Relaxed structures: P4/nmm ZrSiS(001) on P-31m InSiTe3(0001)

10 cells of ZrSiS(001) on 3 of InSiTe3(0001), with [010] along [11-20]; the film is strained by +3.8% and −0.1% in the plane and −1.1% along its normal. The learned potential PET-MAD placed the film on the substrate, for up to three pairs of terminations. DFT then relaxed up to 6 Å on each side of the interface, with the rest of the substrate held and the rest of the film rigid, and the same atoms of each slab alone.

The interface (24 In, 40 S, 64 Si, 72 Te and 40 Zr atoms), relaxed in r2SCAN+rVV10:
240
Lattice="7.0799 0 0 -3.54 18.3942 0 0 0 56" pbc="T T F"
Te 4.736 4.049 6.749
Te 1.196 10.18 6.749
Te -2.344 16.312 6.749
Te 1.199 2.07 6.752
Te 1.137 6.126 6.751
Te 4.739 8.202 6.752
Te 4.677 12.258 6.751
Te 1.199 14.333 6.752
Te 1.137 18.389 6.751
Si 3.537 6.126 7.49
Si -0.003 12.258 7.49
Si 3.537 18.389 7.49
In 3.541 2.046 8.64
In 0.002 4.087 8.64
In 0.001 8.178 8.64
In 3.542 10.218 8.64
In 3.541 14.309 8.64
In 0.002 16.35 8.64
Si 0 0 9.789
Si 3.54 6.132 9.789
Si 0 12.263 9.789
Te 2.398 0 10.53
Te 5.881 2.077 10.53
Te 2.341 4.055 10.53
Te -1.142 6.131 10.53
Te 2.341 8.208 10.53
Te -1.199 10.186 10.53
Te 2.398 12.263 10.53
Te -1.199 14.339 10.53
Te 2.341 16.317 10.53
Te 4.682 0 13.94
Te 1.199 2.077 13.94
Te 4.739 4.055 13.94
Te 1.142 6.131 13.94
Te 4.739 8.208 13.94
Te 1.199 10.186 13.94
Te 4.682 12.263 13.94
Te 1.199 14.339 13.94
Te -2.341 16.317 13.94
Si 0 0 14.682
Si 3.54 6.131 14.682
Si 0 12.263 14.682
In 3.54 2.044 15.838
In 0 4.088 15.838
In 0 8.175 15.838
In 3.54 10.219 15.838
In 3.54 14.307 15.838
In 0 16.35 15.838
Si 0 0 16.994
Si 3.54 6.131 16.994
Si 0 12.263 16.994
Te 2.398 0 17.736
Te 5.881 2.077 17.736
Te 2.341 4.055 17.736
Te -1.142 6.131 17.736
Te 2.341 8.208 17.736
Te -1.199 10.186 17.736
Te 2.398 12.263 17.736
Te -1.199 14.339 17.736
Te 2.341 16.317 17.736
Te 4.682 0 21.146
Te 1.199 2.077 21.146
Te 4.739 4.055 21.146
Te 1.142 6.131 21.146
Te 4.739 8.208 21.146
Te 1.199 10.186 21.146
Te 4.682 12.263 21.146
Te 1.199 14.339 21.146
Te -2.341 16.317 21.146
Si 0 0 21.889
Si 3.54 6.131 21.889
Si 0 12.263 21.889
In 3.54 2.044 23.044
In 0 4.088 23.044
In 0 8.175 23.044
In 3.54 10.219 23.044
In 3.54 14.307 23.044
In 0 16.35 23.044
Si 0 0 24.2
Si 3.54 6.131 24.2
Si 0 12.263 24.2
Te 2.398 0 24.942
Te 5.881 2.077 24.942
Te 2.341 4.055 24.942
Te -1.142 6.131 24.942
Te 2.341 8.208 24.942
Te -1.199 10.186 24.942
Te 2.398 12.263 24.942
Te -1.199 14.339 24.942
Te 2.341 16.317 24.942
Te 4.747 8.187 28.25
Te 1.22 10.204 28.244
Te 4.668 0.004 28.276
Te 1.174 2.082 28.309
Te 4.723 4.052 28.305
Te 1.134 6.132 28.27
Te 4.687 12.265 28.254
Te 1.211 14.334 28.264
Te -2.347 16.338 28.273
Si 7.063 -0.002 29.036
Si 3.533 6.14 29.022
Si 0.011 12.261 29
In 0.019 8.174 30.124
In 3.552 10.227 30.127
In 3.538 14.299 30.149
In 0.01 16.359 30.145
In 3.529 2.04 30.185
In -0.014 4.1 30.189
Si 3.535 6.166 31.33
Si 0.018 12.254 31.31
Si 3.522 18.377 31.343
Te 2.393 0.028 32.05
Te 2.351 8.262 32.044
Te -1.198 10.159 31.986
Te -1.211 14.335 31.991
Te 5.857 2.033 32.108
Te 2.313 4.117 32.074
Te -1.144 6.1 32.065
Te 2.405 12.274 32.084
Te 2.345 16.292 32.083
S 0.59 3.262 35.181
S 4.131 3.272 35.177
S 0.598 6.95 35.175
S 4.133 6.949 35.169
S 0.595 10.63 35.168
S 4.134 10.627 35.176
S 0.595 14.299 35.171
S 4.13 14.304 35.181
S -2.948 17.98 35.174
S 0.599 17.98 35.18
Zr 2.365 1.432 36.094
Zr 5.903 1.424 36.084
Zr 2.363 5.111 36.09
Zr 5.905 5.102 36.087
Zr -1.173 8.784 36.095
Zr 2.367 8.79 36.084
Zr -1.176 12.464 36.102
Zr 2.365 12.467 36.08
Zr -1.174 16.144 36.1
Zr 2.365 16.142 36.082
Si 2.365 3.268 38.243
Si 5.904 3.267 38.241
Si -1.175 6.946 38.242
Si 2.366 6.947 38.241
Si -1.174 10.625 38.245
Si 2.365 10.626 38.239
Si -1.175 14.305 38.246
Si 2.365 14.305 38.24
Si -1.175 17.983 38.244
Si 2.365 17.983 38.241
Si 0.593 1.428 38.256
Si 4.136 1.429 38.256
Si 0.595 5.107 38.256
Si 4.135 5.108 38.255
Si 0.596 8.787 38.256
Si 4.134 8.786 38.256
Si 0.597 12.465 38.257
Si 4.133 12.465 38.258
Si -2.947 16.144 38.257
Si 0.597 16.143 38.257
Zr 0.595 3.268 40.429
Zr 4.135 3.268 40.429
Zr 0.595 6.947 40.429
Zr 4.135 6.947 40.429
Zr 0.595 10.625 40.429
Zr 4.135 10.625 40.429
Zr 0.595 14.304 40.429
Zr 4.135 14.304 40.429
Zr -2.945 17.983 40.429
Zr 0.595 17.983 40.429
S 2.365 1.428 41.288
S 5.905 1.428 41.288
S 2.365 5.107 41.288
S 5.905 5.107 41.288
S -1.175 8.786 41.288
S 2.365 8.786 41.288
S -1.175 12.464 41.288
S 2.365 12.464 41.288
S -1.175 16.143 41.288
S 2.365 16.143 41.288
S 0.596 3.267 43.252
S 4.136 3.267 43.252
S 0.596 6.946 43.252
S 4.136 6.946 43.252
S 0.596 10.624 43.252
S 4.135 10.624 43.252
S 0.596 14.303 43.252
S 4.135 14.303 43.252
S -2.944 17.982 43.252
S 0.596 17.982 43.252
Zr 2.366 1.427 44.11
Zr 5.906 1.427 44.11
Zr 2.366 5.106 44.11
Zr 5.906 5.106 44.11
Zr -1.174 8.785 44.11
Zr 2.366 8.785 44.11
Zr -1.174 12.464 44.11
Zr 2.366 12.464 44.11
Zr -1.174 16.143 44.11
Zr 2.366 16.143 44.11
Si 2.363 3.267 46.249
Si 5.903 3.267 46.249
Si -1.177 6.946 46.249
Si 2.363 6.946 46.249
Si -1.177 10.624 46.249
Si 2.363 10.624 46.249
Si -1.177 14.303 46.249
Si 2.363 14.303 46.249
Si -1.177 17.982 46.249
Si 2.363 17.982 46.249
Si 0.594 1.431 46.265
Si 4.134 1.431 46.265
Si 0.594 5.109 46.265
Si 4.134 5.109 46.265
Si 0.594 8.788 46.265
Si 4.134 8.788 46.265
Si 0.594 12.467 46.265
Si 4.134 12.467 46.265
Si -2.946 16.146 46.265
Si 0.594 16.146 46.265
Zr 0.595 3.271 48.405
Zr 4.135 3.271 48.405
Zr 0.595 6.949 48.405
Zr 4.135 6.949 48.405
Zr 0.595 10.628 48.405
Zr 4.135 10.628 48.405
Zr 0.595 14.307 48.405
Zr 4.135 14.307 48.405
Zr -2.945 17.986 48.405
Zr 0.595 17.986 48.405
S 2.366 1.431 49.324
S 5.906 1.431 49.324
S 2.366 5.11 49.324
S 5.906 5.11 49.324
S -1.174 8.789 49.324
S 2.366 8.789 49.324
S -1.174 12.468 49.324
S 2.366 12.468 49.324
S -1.174 16.147 49.324
S 2.366 16.147 49.324

The strained slab of P4/nmm ZrSiS(001) alone (40 S, 40 Si and 40 Zr atoms), relaxed in r2SCAN+rVV10:
120
Lattice="7.0799 0 0 -3.54 18.3942 0 0 0 28" pbc="T T F"
S 0.597 3.268 6.89
S 4.137 3.268 6.89
S 0.597 6.947 6.89
S 4.137 6.946 6.89
S 0.597 10.625 6.89
S 4.137 10.625 6.89
S 0.597 14.304 6.89
S 4.137 14.304 6.89
S -2.943 17.983 6.89
S 0.597 17.983 6.89
Zr 2.367 1.429 7.829
Zr 5.907 1.428 7.829
Zr 2.367 5.107 7.829
Zr 5.907 5.107 7.829
Zr -1.173 8.786 7.829
Zr 2.367 8.786 7.829
Zr -1.173 12.465 7.829
Zr 2.367 12.465 7.829
Zr -1.173 16.144 7.829
Zr 2.367 16.144 7.829
Si 0.597 1.428 9.994
Si 4.137 1.428 9.994
Si 2.367 3.268 9.977
Si 5.907 3.268 9.977
Si 0.597 5.107 9.994
Si 4.137 5.107 9.994
Si -1.173 6.947 9.977
Si 2.367 6.947 9.977
Si 0.597 8.786 9.994
Si 4.137 8.786 9.994
Si -1.173 10.625 9.977
Si 2.367 10.626 9.977
Si 0.597 12.465 9.994
Si 4.137 12.465 9.994
Si -1.173 14.304 9.977
Si 2.367 14.304 9.977
Si -2.943 16.143 9.994
Si 0.597 16.143 9.994
Si -1.173 17.983 9.977
Si 2.367 17.983 9.977
Zr 0.597 3.267 12.166
Zr 4.137 3.267 12.166
Zr 0.597 6.946 12.166
Zr 4.137 6.946 12.166
Zr 0.597 10.625 12.166
Zr 4.137 10.625 12.166
Zr 0.597 14.304 12.166
Zr 4.137 14.304 12.166
Zr -2.943 17.983 12.166
Zr 0.597 17.983 12.166
S 2.367 1.427 13.025
S 5.907 1.427 13.025
S 2.367 5.106 13.025
S 5.907 5.106 13.025
S -1.173 8.785 13.025
S 2.367 8.785 13.025
S -1.173 12.464 13.025
S 2.367 12.464 13.025
S -1.173 16.143 13.025
S 2.367 16.143 13.025
S 0.597 3.266 14.989
S 4.137 3.266 14.989
S 0.597 6.945 14.989
S 4.137 6.945 14.989
S 0.597 10.624 14.989
S 4.137 10.624 14.989
S 0.597 14.303 14.989
S 4.137 14.303 14.989
S -2.943 17.982 14.989
S 0.597 17.982 14.989
Zr 2.367 1.427 15.848
Zr 5.907 1.427 15.848
Zr 2.367 5.106 15.848
Zr 5.907 5.106 15.848
Zr -1.173 8.784 15.848
Zr 2.367 8.784 15.848
Zr -1.173 12.463 15.848
Zr 2.367 12.463 15.848
Zr -1.173 16.142 15.848
Zr 2.367 16.142 15.848
Si 0.596 1.43 18.003
Si 4.136 1.43 18.003
Si 2.364 3.266 17.987
Si 5.904 3.266 17.987
Si 0.596 5.109 18.003
Si 4.136 5.109 18.003
Si -1.176 6.945 17.987
Si 2.364 6.945 17.987
Si 0.596 8.788 18.003
Si 4.136 8.788 18.003
Si -1.176 10.624 17.987
Si 2.364 10.624 17.987
Si 0.596 12.467 18.003
Si 4.136 12.467 18.003
Si -1.176 14.303 17.987
Si 2.364 14.303 17.987
Si -2.944 16.145 18.003
Si 0.596 16.145 18.003
Si -1.176 17.982 17.987
Si 2.364 17.982 17.987
Zr 0.597 3.27 20.143
Zr 4.137 3.27 20.143
Zr 0.597 6.949 20.143
Zr 4.137 6.949 20.143
Zr 0.597 10.628 20.143
Zr 4.137 10.628 20.143
Zr 0.597 14.307 20.143
Zr 4.137 14.307 20.143
Zr -2.943 17.985 20.143
Zr 0.597 17.985 20.143
S 2.367 1.431 21.061
S 5.907 1.431 21.061
S 2.367 5.11 21.061
S 5.907 5.11 21.061
S -1.172 8.789 21.061
S 2.368 8.789 21.061
S -1.172 12.467 21.061
S 2.367 12.467 21.061
S -1.172 16.146 21.061
S 2.367 16.146 21.061
